Relaxed structures: P42/mnm CrO2(110) on Im-3m Na(110)

2 cells of CrO2(110) on 3 of Na(110), with [001] along [1-10]; the film is strained by +1.5% and +0.7% in the plane and −1.2% along its normal. The learned potential PET-MAD placed the film on the substrate, for up to three pairs of terminations. DFT then relaxed up to 6 Å on each side of the interface, with the rest of the substrate held and the rest of the film rigid, and the same atoms of each slab alone.

The interface (16 Cr, 12 Na and 32 O atoms), relaxed in r2SCAN+rVV10:
60
Lattice="-4.8305 3.4157 0 -1.2076 -6.8314 0 0 0 35.84" pbc="T T F"
Na -4.829 -1.709 6.923
Na -1.206 -1.709 6.923
Na -2.414 1.707 6.923
Na -2.414 -3.421 9.878
Na -3.622 -0.005 9.878
Na -4.83 3.41 9.878
Na -4.868 -1.684 12.768
Na -2.496 1.675 12.83
Na -1.178 -1.587 12.978
Na -2.543 -3.525 15.734
Na -3.863 -0.263 16.245
Na -5.637 -2.778 16.271
O -1.073 -4.099 17.235
O -3.578 -2.328 17.228
O -3.46 -4.81 18.343
O -1.188 -1.608 18.39
Cr -2.318 -3.203 18.51
O -5.859 -3.083 18.468
O -3.619 0.081 18.462
Cr -4.74 -1.502 18.593
Cr -1.722 0.205 18.772
Cr -4.136 1.913 18.773
O -1.13 -4.054 19.771
O -3.518 -2.366 19.77
O -1.716 0.213 20.513
O -4.129 1.919 20.513
O -3.037 -4.217 21.7
Cr -1.121 -4.053 21.68
O -5.446 -2.5 21.692
Cr -3.522 -2.354 21.68
O -1.603 -2.191 21.699
O -4.026 -0.492 21.691
Cr -0.498 -0.629 21.77
Cr -2.933 1.051 21.77
O -1.716 0.211 22.944
O -4.131 1.919 22.944
O -1.112 -4.058 23.591
O -3.527 -2.35 23.591
O -3.416 -4.755 24.806
Cr -2.32 -3.204 24.806
O -5.831 -3.047 24.806
O -1.223 -1.654 24.806
Cr -4.735 -1.496 24.806
O -3.638 0.054 24.806
Cr -1.716 0.211 24.806
Cr -4.131 1.919 24.806
O -1.112 -4.058 26.021
O -3.527 -2.35 26.021
O -1.716 0.211 26.669
O -4.131 1.919 26.669
O -3.035 -4.215 27.884
Cr -1.112 -4.058 27.884
O -5.45 -2.508 27.884
Cr -3.527 -2.35 27.884
O -1.604 -2.193 27.884
Cr -0.508 -0.642 27.884
O -4.02 -0.485 27.884
Cr -2.923 1.065 27.884
O -1.716 0.211 29.099
O -4.131 1.919 29.099

The strained slab of P42/mnm CrO2(110) alone (16 Cr and 32 O atoms), relaxed in r2SCAN+rVV10:
48
Lattice="-4.8305 3.4157 0 -1.2076 -6.8314 0 0 0 25.6" pbc="T T F"
O -1.04 -4.09 6.968
O -3.591 -2.29 6.977
Cr -4.736 -1.478 7.892
O -5.861 -3.077 8
O -3.595 0.109 7.999
O -3.428 -4.765 8.081
O -1.197 -1.62 8.08
Cr -2.321 -3.187 8.182
Cr -1.708 0.223 8.289
Cr -4.125 1.931 8.287
O -1.081 -4.066 9.349
O -3.556 -2.316 9.352
O -1.708 0.223 10.044
O -4.123 1.931 10.044
O -3.026 -4.2 11.23
Cr -1.102 -4.049 11.216
O -5.444 -2.496 11.246
Cr -3.529 -2.333 11.218
O -1.601 -2.186 11.232
O -4.013 -0.473 11.248
Cr -0.504 -0.637 11.294
Cr -2.913 1.081 11.294
O -1.709 0.223 12.476
O -4.124 1.931 12.476
O -1.105 -4.047 13.124
O -3.52 -2.339 13.124
O -3.409 -4.744 14.339
Cr -2.312 -3.193 14.339
O -5.824 -3.036 14.339
O -1.216 -1.643 14.339
Cr -4.728 -1.485 14.339
O -3.631 0.065 14.339
Cr -1.709 0.223 14.339
Cr -4.124 1.931 14.339
O -1.105 -4.047 15.554
O -3.52 -2.339 15.554
O -1.709 0.223 16.202
O -4.124 1.931 16.202
O -3.028 -4.204 17.417
Cr -1.105 -4.047 17.417
O -5.443 -2.496 17.417
Cr -3.52 -2.339 17.417
O -1.597 -2.182 17.417
Cr -0.501 -0.631 17.417
O -4.013 -0.474 17.417
Cr -2.916 1.077 17.417
O -1.709 0.223 18.632
O -4.124 1.931 18.632
